Relaxed surfaces of GeMg2 (Fm-3m)

Miller indices refer to the conventional cell with roughly a = 6.4 Å. A slab's termination, or an adsorbate's site, needn't be the most stable one. Unless it was free, the lattice is the bulk crystal's, which may come from another functional.

A (111) slab (4 Ge and 8 Mg atoms), relaxed in r2SCAN:
12
Lattice="4.5021 0 0 -2.251 3.8989 0 0 0 27.1858" pbc="T T F"
Mg 2.251 1.3 7.348
Ge 0 0 8.022
Mg 0 2.599 9.019
Mg 0 0 10.822
Ge 0 2.599 11.759
Mg 2.251 1.3 12.672
Mg 0 2.599 14.514
Ge 2.251 1.3 15.427
Mg 0 0 16.363
Mg 2.251 1.3 18.167
Ge 0 0 19.164
Mg 0 2.599 19.838

A (110) slab (14 Ge and 28 Mg atoms), relaxed in r2SCAN:
42
Lattice="4.5021 0 0 0 12.7339 0 0 0 30.0773" pbc="T T F"
Ge 0 12.727 7.117
Mg 2.251 1.475 7.271
Mg 2.251 11.252 7.286
Mg 0 1.52 9.395
Ge 2.251 3.192 9.36
Ge 2.251 9.543 9.386
Mg 0 11.213 9.407
Mg 0 4.582 9.529
Mg 0 8.153 9.544
Mg 2.251 1.596 11.646
Mg 2.251 4.758 11.644
Ge 0 6.364 11.592
Ge 0 0.002 11.709
Mg 2.251 7.966 11.66
Mg 2.251 11.148 11.661
Mg 0 1.585 13.914
Ge 2.251 3.193 13.904
Mg 0 4.762 13.906
Mg 0 7.972 13.914
Ge 2.251 9.542 13.932
Mg 0 11.151 13.92
Ge 0 6.375 16.146
Mg 2.251 1.599 16.164
Mg 2.251 4.766 16.157
Mg 2.251 7.945 16.163
Mg 2.251 11.155 16.171
Ge 0 12.724 16.174
Mg 0 1.588 18.431
Ge 2.251 3.182 18.368
Mg 0 4.769 18.416
Mg 0 7.951 18.418
Mg 0 11.159 18.433
Ge 2.251 9.553 18.485
Mg 2.251 7.765 20.533
Mg 2.251 11.335 20.548
Mg 2.251 1.663 20.682
Mg 2.251 4.704 20.671
Ge 0 6.374 20.691
Ge 0 12.726 20.717
Mg 0 1.709 22.806
Mg 0 4.666 22.791
Ge 2.251 3.191 22.961

A (331) slab (10 Ge and 20 Mg atoms), relaxed in r2SCAN:
30
Lattice="4.5021 0 0 2.251 9.8121 0 0 0 28.1964" pbc="T T F"
Mg 2.251 1.533 7.291
Ge 4.502 0.035 7.465
Mg 4.502 8.476 7.928
Mg 4.502 5.029 8.801
Ge 2.251 3.632 8.967
Mg 4.502 2.01 9.365
Mg 2.251 8.824 10.038
Ge 4.502 7.23 10.376
Mg 2.251 5.702 10.814
Mg 2.251 2.586 11.534
Ge 4.502 1.026 11.934
Mg 4.502 9.307 12.264
Mg 4.502 6.186 12.999
Ge 2.251 4.66 13.378
Mg 4.502 3.088 13.734
Mg 4.502 0.011 14.462
Ge 4.502 8.251 14.818
Mg 2.251 6.725 15.197
Mg 2.251 3.604 15.932
Ge 4.502 2.072 16.262
Mg 2.251 0.513 16.662
Mg 4.502 7.209 17.383
Ge 2.251 5.681 17.821
Mg 4.502 4.087 18.159
Mg 4.502 1.088 18.832
Ge 4.502 9.278 19.229
Mg 2.251 7.881 19.396
Mg 2.251 4.435 20.268
Ge 4.502 3.064 20.732
Mg 2.251 1.566 20.906
